Relaxed surfaces of SeTe3Be4 (Pmn21)

Miller indices refer to the conventional cell with roughly a = 7.8 Å, b = 6.7 Å, c = 6.4 Å. A slab's termination, or an adsorbate's site, needn't be the most stable one. Unless it was free, the lattice is the bulk crystal's, which may come from another functional.

A (100) slab (16 Be, 4 Se and 12 Te atoms), relaxed in r2SCAN with the first 16 atoms held:
32
Lattice="6.4131 0 0 0 6.7192 0 0 0 27.9577" pbc="T T F"
Be 0.768 2.187 11.014
Te 3.207 2.223 11.124
Te 0 4.496 11.11
Be 3.974 4.532 11.22
Be 3.97 0.975 13.059
Te 6.411 1.08 13.059
Be 0.951 5.569 13.059
Se 3.21 5.582 13.059
Be 3.974 4.532 14.899
Te 3.207 2.223 14.995
Te 0 4.496 15.008
Be 0.768 2.187 15.104
Se 0.003 1.137 16.943
Be 4.157 1.15 16.943
Te 3.205 5.639 16.943
Be 0.764 5.744 16.943
Te 3.208 2.119 7.027
Te 0.019 4.554 7.053
Be 4.2 4.15 7.637
Be 0.986 2.503 7.75
Be 4.131 1.186 9.088
Be 0.739 5.701 9.088
Se -0.001 1.136 9.158
Te 3.198 5.648 9.186
Be 0.751 2.137 18.846
Te 3.206 2.244 18.927
Te 0.002 4.478 18.913
Be 3.968 4.567 19.032
Be 4.213 0.675 20.408
Be 1.172 5.911 20.405
Se 3.229 5.559 20.866
Te 0.033 1.161 20.988

A (110) slab (24 Be, 6 Se and 18 Te atoms), relaxed in r2SCAN:
48
Lattice="6.4131 0 0 0 10.2712 0 0 0 28.5988" pbc="T T F"
Te 3.204 9.555 6.954
Te 6.4 7.268 7.347
Be 0.969 9.385 7.668
Be 4.159 7.668 7.99
Te 3.214 3.002 8.117
Be 4.05 0.79 8.688
Se 6.379 0.715 8.784
Be 1.026 2.623 8.824
Be 0.909 6.6 9.498
Se 3.182 6.569 9.611
Be 3.921 4.434 9.941
Te 6.386 4.396 10.024
Be 0.738 0.016 10.826
Te 3.185 10.267 10.86
Be 3.932 7.973 11.22
Te 6.385 8.01 11.281
Te 3.181 3.691 12.18
Be 0.737 3.766 12.278
Te 6.382 1.477 12.617
Be 3.935 1.417 12.7
Te 3.179 7.331 13.437
Be 0.738 7.208 13.47
Be 4.129 5.144 13.882
Se 6.389 5.133 13.886
Be 0.922 0.709 14.717
Se 3.182 0.72 14.713
Be 3.945 8.916 15.128
Te 6.386 8.793 15.162
Be 0.728 4.437 15.899
Te 3.175 4.376 15.982
Be 3.944 2.087 16.321
Te 6.388 2.162 16.419
Te 3.178 8.115 17.318
Be 0.726 8.152 17.379
Te 6.392 5.858 17.739
Be 3.945 5.838 17.773
Te 3.18 1.457 18.575
Be 0.714 1.419 18.658
Se 6.389 9.555 18.988
Be 4.116 9.524 19.1
Be 4.233 3.23 19.774
Se 3.173 5.139 19.814
Be 0.844 5.063 19.911
Te 0.007 2.851 20.482
Be 0.952 8.457 20.609
Be 4.176 6.739 20.931
Te 3.194 8.857 21.252
Te 6.411 6.57 21.645

A (120) slab (32 Be, 8 Se and 24 Te atoms), relaxed in r2SCAN:
64
Lattice="6.4131 0 0 0 16.9277 0 0 0 26.0493" pbc="T T F"
Se 6.396 14.69 7.085
Te 3.186 0.13 7.154
Be 4.353 15.052 7.582
Te 6.388 4.445 7.696
Be 0.976 16.457 7.76
Te 3.185 6.74 8.006
Be 4.15 4.632 8.435
Te 0.026 11.035 8.381
Be 0.936 6.38 8.639
Be 0.659 13.375 8.757
Te 3.152 13.397 8.827
Be 4.242 11.32 9.012
Be 3.918 0.984 9.332
Te 6.379 0.929 9.416
Be 0.897 3.181 9.563
Se 3.171 3.107 9.665
Be 4.114 7.543 10.115
Se 6.386 7.58 10.192
Be 0.716 9.735 10.324
Te 3.174 9.779 10.431
Te 6.375 14.254 10.97
Be 3.931 14.204 11.06
Te 3.166 16.523 11.241
Be 0.715 16.546 11.357
Be 3.928 3.941 11.634
Te 6.379 3.996 11.681
Be 0.729 6.318 11.923
Te 3.176 6.233 11.96
Te 6.381 10.68 12.479
Be 3.94 10.795 12.537
Be 0.903 12.899 12.741
Se 3.168 12.908 12.742
Be 4.11 0.464 13.308
Se 6.374 0.454 13.307
Be 0.734 2.568 13.512
Te 3.174 2.683 13.57
Be 3.935 7.045 14.126
Te 6.383 7.13 14.089
Be 0.721 9.421 14.415
Te 3.173 9.367 14.369
Be 3.922 13.744 14.693
Te 6.372 13.767 14.808
Be 0.724 16.086 14.989
Te 3.169 16.037 15.08
Te 6.381 3.583 15.618
Be 3.922 3.627 15.725
Be 0.907 5.819 15.934
Se 3.18 5.783 15.858
Se 6.378 10.255 16.384
Be 4.103 10.182 16.486
Te 3.173 12.433 16.633
Be 0.711 12.379 16.717
Be 1.035 2.043 17.037
Te 6.358 16.893 17.222
Be 3.866 16.915 17.292
Be 4.143 6.982 17.41
Be 0.943 8.731 17.614
Te 3.233 2.328 17.668
Te 6.392 6.622 18.043
Be 4.183 13.833 18.29
Te 3.182 8.917 18.353
Be 1.147 15.239 18.467
Te 6.393 13.232 18.896
Se 3.189 15.6 18.964

A (010) slab (16 Be, 4 Se and 12 Te atoms), relaxed in r2SCAN:
32
Lattice="6.4131 0 0 0 7.7685 0 0 0 25.4257" pbc="T T F"
Te 0.034 1.94 6.932
Te 0.034 5.828 6.932
Be 4.248 2.055 7.64
Be 4.248 5.714 7.64
Be 0.832 3.884 8.115
Te 3.149 0 8.204
Se 3.177 3.884 8.201
Be 0.645 0 8.264
Se 6.379 0 10.446
Be 3.947 3.884 10.355
Te 6.387 3.884 10.41
Be 4.127 0 10.499
Be 0.72 1.834 11.515
Be 0.72 5.934 11.515
Te 3.167 1.945 11.581
Te 3.167 5.823 11.581
Te 6.373 1.939 13.845
Te 6.373 5.83 13.845
Be 3.927 2.05 13.911
Be 3.927 5.718 13.911
Be 0.92 3.884 14.927
Te 3.181 0 15.016
Se 3.172 3.884 14.979
Be 0.74 0 15.071
Se 6.384 0 17.225
Be 3.852 3.884 17.162
Te 6.355 3.884 17.222
Be 4.039 0 17.311
Be 1.042 1.829 17.785
Be 1.042 5.939 17.785
Te 3.24 1.944 18.494
Te 3.24 5.824 18.494

A (100) slab (24 Be, 6 Se and 18 Te atoms), relaxed in r2SCAN with the first 21 atoms held:
48
Lattice="6.4131 0 0 0 6.7192 0 0 0 35.7262" pbc="T T F"
Be 3.97 0.975 13.059
Te 6.411 1.08 13.059
Be 0.951 5.569 13.059
Se 3.21 5.582 13.059
Be 3.974 4.532 14.899
Te 3.207 2.223 14.995
Te 0 4.496 15.008
Be 0.768 2.187 15.104
Se 0.003 1.137 16.943
Be 4.157 1.15 16.943
Te 3.205 5.639 16.943
Be 0.764 5.744 16.943
Be 0.768 2.187 18.783
Te 3.207 2.223 18.892
Te 0 4.496 18.879
Be 3.974 4.532 18.988
Be 3.97 0.975 20.828
Te 6.411 1.08 20.828
Be 0.951 5.569 20.828
Se 3.21 5.582 20.828
Be 3.974 4.532 22.667
Te 3.216 2.118 7.004
Te 0.028 4.553 7.033
Be 4.21 4.147 7.625
Be 0.996 2.502 7.735
Se 0.006 1.137 9.144
Be 4.14 1.176 9.06
Be 0.75 5.706 9.063
Te 3.206 5.64 9.18
Be 0.767 2.185 11.012
Te 3.215 2.212 11.09
Te 0.005 4.507 11.08
Be 3.975 4.531 11.232
Te 3.207 2.221 22.778
Te 0.002 4.493 22.791
Be 0.764 2.178 22.899
Be 4.156 1.154 24.739
Te 3.208 5.633 24.718
Be 0.761 5.738 24.736
Se 0.004 1.136 24.754
Be 0.755 2.141 26.651
Te 3.208 2.246 26.72
Te 0.002 4.478 26.707
Be 3.969 4.568 26.809
Be 4.219 0.68 28.201
Be 1.172 5.914 28.196
Se 3.23 5.562 28.644
Te 0.037 1.162 28.79
